Relaxed structures: Fm-3m SrF2(110) on R-3m RbErS2(10-14)

3 cells of SrF2(110) on 2 of RbErS2(10-14), with [1-10] along [1-210]; the film is strained by +2.8% and −2.0% in the plane and −0.1% along its normal. The learned potential PET-MAD placed the film on the substrate, for up to three pairs of terminations. DFT then relaxed up to 6 Å on each side of the interface, with the rest of the substrate held and the rest of the film rigid, and the same atoms of each slab alone.

The interface (14 Er, 54 F, 14 Rb, 28 S and 27 Sr atoms), relaxed in r2SCAN+rVV10:
137
Lattice="3.9993 0 0 0 17.8001 0 0 0 50.4" pbc="T T F"
S 2.002 0.622 6.644
Rb 0.006 6.866 6.596
S 2.002 9.522 6.644
Rb 0.006 15.766 6.596
Er 0 2.354 7.088
S 2.001 4.267 7.075
Er 0 11.254 7.088
S 2.001 13.167 7.075
S 0.001 2.446 9.733
S 0.001 11.346 9.733
Er 1.999 4.362 9.839
Rb 2.002 8.732 9.827
Er 1.999 13.262 9.839
Rb 2.002 17.632 9.827
S 0 6.201 10.049
S 0 15.101 10.049
S 2 4.314 12.625
S 2 13.214 12.625
Rb 0 1.712 12.854
Er 0 6.162 12.854
Rb 0 10.612 12.854
Er 0 15.062 12.854
S 2 8.009 13.083
S 2 16.91 13.083
S 0 6.111 15.586
S 0 15.011 15.586
Rb 2 3.509 15.815
Er 2 7.959 15.815
Rb 2 12.409 15.815
Er 2 16.859 15.815
S 0 0.906 16.044
S 0 9.807 16.044
S 2 7.908 18.547
S 2 16.808 18.547
Er 0 0.856 18.776
Rb 0 5.306 18.776
Er 0 9.756 18.776
Rb 0 14.206 18.776
S 2 2.704 19.005
S 2 11.604 19.005
S 0.002 0.797 21.492
S 0.002 9.74 21.556
Er 2.002 2.65 21.712
Rb 2.002 7.128 21.695
Rb 2.002 16.012 21.743
Er 2.002 11.573 21.769
S 0.003 4.475 21.897
S 0.003 13.428 22.015
S 2.004 2.605 24.462
S 2.004 11.63 24.543
Rb 0.005 0.141 24.602
Er 0.004 4.426 24.593
S 2.004 6.249 24.72
Er 0.005 13.565 24.749
Rb 0.005 8.884 24.969
S 2.005 15.336 25.017
F 0.005 4.381 26.878
F 0.005 13.037 26.965
F 0.006 1.028 27.384
Sr 2.005 5.819 27.527
F 0.006 10.176 27.485
Sr 2.006 11.55 27.455
Sr 2.006 17.357 27.538
F 0.006 7.192 27.568
F 0.006 16.093 27.66
Sr 0.007 2.606 29.269
F 2.006 4.134 29.309
F 2.006 1.158 29.437
F 2.006 13.041 29.369
Sr 0.006 14.544 29.42
Sr 0.006 8.655 29.477
F 2.006 10.134 29.492
F 2.006 7.178 29.564
F 2.006 15.974 29.563
F 0.007 1.222 31.433
F 0.007 4.116 31.395
Sr 2.006 5.616 31.472
F 0.007 7.109 31.508
F 0.007 10.112 31.513
Sr 2.006 11.584 31.492
F 0.007 13.069 31.456
F 0.007 16.012 31.492
Sr 2.007 17.517 31.487
F 2.007 1.179 33.502
Sr 0.007 2.673 33.502
F 2.007 4.166 33.502
F 2.007 7.113 33.502
Sr 0.007 8.606 33.502
F 2.007 10.099 33.502
F 2.007 13.046 33.502
Sr 0.007 14.539 33.502
F 2.007 16.033 33.502
F 0.007 1.199 35.541
F 0.007 4.146 35.542
Sr 2.007 5.639 35.542
F 0.007 7.133 35.541
F 0.007 10.08 35.542
Sr 2.007 11.573 35.542
F 0.007 13.066 35.541
F 0.007 16.013 35.542
Sr 2.007 17.506 35.542
F 2.007 1.179 37.581
Sr 0.007 2.673 37.581
F 2.007 4.166 37.581
F 2.007 7.113 37.581
Sr 0.007 8.606 37.581
F 2.007 10.099 37.581
F 2.007 13.046 37.581
Sr 0.007 14.539 37.581
F 2.007 16.033 37.581
F 0.008 1.201 39.631
F 0.008 4.142 39.631
Sr 2.006 5.639 39.595
F 0.008 7.135 39.631
F 0.008 10.075 39.631
Sr 2.006 11.572 39.595
F 0.008 13.068 39.631
F 0.008 16.009 39.631
Sr 2.006 17.506 39.595
F 2.007 1.184 41.629
F 2.007 4.161 41.63
F 2.007 7.117 41.629
F 2.007 10.095 41.63
F 2.007 13.051 41.629
F 2.007 16.028 41.63
Sr 0.006 2.673 41.729
Sr 0.006 8.606 41.729
Sr 0.006 14.54 41.729
Sr 2.008 5.638 43.527
Sr 2.008 11.572 43.527
Sr 2.008 17.505 43.527
F 0.01 1.094 43.675
F 0.01 4.25 43.681
F 0.01 7.027 43.675
F 0.01 10.184 43.681
F 0.01 12.96 43.675
F 0.01 16.117 43.681

The strained slab of Fm-3m SrF2(110) alone (54 F and 27 Sr atoms), relaxed in r2SCAN+rVV10:
81
Lattice="3.9993 0 0 0 17.8001 0 0 0 30.24" pbc="T T F"
F 0.015 1.132 6.986
F 0.015 4.29 6.98
F 0.015 7.067 6.986
F 0.015 10.221 6.98
F 0.015 12.998 6.986
F 0.015 16.154 6.98
Sr 2.014 5.678 7.133
Sr 2.014 11.61 7.133
Sr 2.014 17.543 7.134
Sr 0.013 2.711 8.928
Sr 0.012 8.644 8.93
Sr 0.013 14.577 8.93
F 2.014 1.222 9.032
F 2.014 4.199 9.03
F 2.014 7.155 9.033
F 2.014 10.132 9.033
F 2.014 13.088 9.032
F 2.014 16.066 9.033
F 0.014 1.238 11.033
F 0.014 4.18 11.032
F 0.014 7.173 11.033
F 0.014 10.113 11.032
F 0.014 13.105 11.033
F 0.014 16.045 11.032
Sr 2.013 5.676 11.067
Sr 2.013 11.609 11.067
Sr 2.013 17.543 11.067
F 2.013 1.216 13.082
Sr 0.013 2.709 13.081
F 2.013 4.202 13.081
F 2.013 7.149 13.082
Sr 0.013 8.643 13.081
F 2.013 10.136 13.081
F 2.013 13.083 13.082
Sr 0.013 14.576 13.081
F 2.013 16.069 13.081
F 0.013 1.236 15.121
F 0.013 4.183 15.121
Sr 2.013 5.676 15.121
F 0.013 7.169 15.121
F 0.013 10.116 15.121
Sr 2.013 11.609 15.121
F 0.013 13.103 15.121
F 0.013 16.049 15.121
Sr 2.013 17.543 15.121
F 2.013 1.216 17.16
Sr 0.013 2.709 17.16
F 2.013 4.202 17.16
F 2.013 7.149 17.16
Sr 0.013 8.643 17.16
F 2.013 10.136 17.16
F 2.013 13.083 17.16
Sr 0.013 14.576 17.16
F 2.013 16.069 17.16
F 0.014 1.238 19.21
F 0.014 4.178 19.21
Sr 2.013 5.676 19.174
F 0.014 7.171 19.21
F 0.014 10.112 19.21
Sr 2.013 11.609 19.174
F 0.014 13.105 19.21
F 0.014 16.045 19.21
Sr 2.013 17.542 19.174
F 2.013 1.22 21.208
F 2.013 4.198 21.209
F 2.013 7.154 21.208
F 2.013 10.131 21.209
F 2.013 13.087 21.208
F 2.013 16.065 21.209
Sr 0.012 2.71 21.308
Sr 0.012 8.643 21.308
Sr 0.012 14.576 21.308
Sr 2.014 5.675 23.106
Sr 2.014 11.608 23.106
Sr 2.014 17.542 23.106
F 0.016 1.13 23.254
F 0.016 4.287 23.26
F 0.016 7.064 23.254
F 0.016 10.22 23.26
F 0.016 12.997 23.254
F 0.016 16.154 23.26
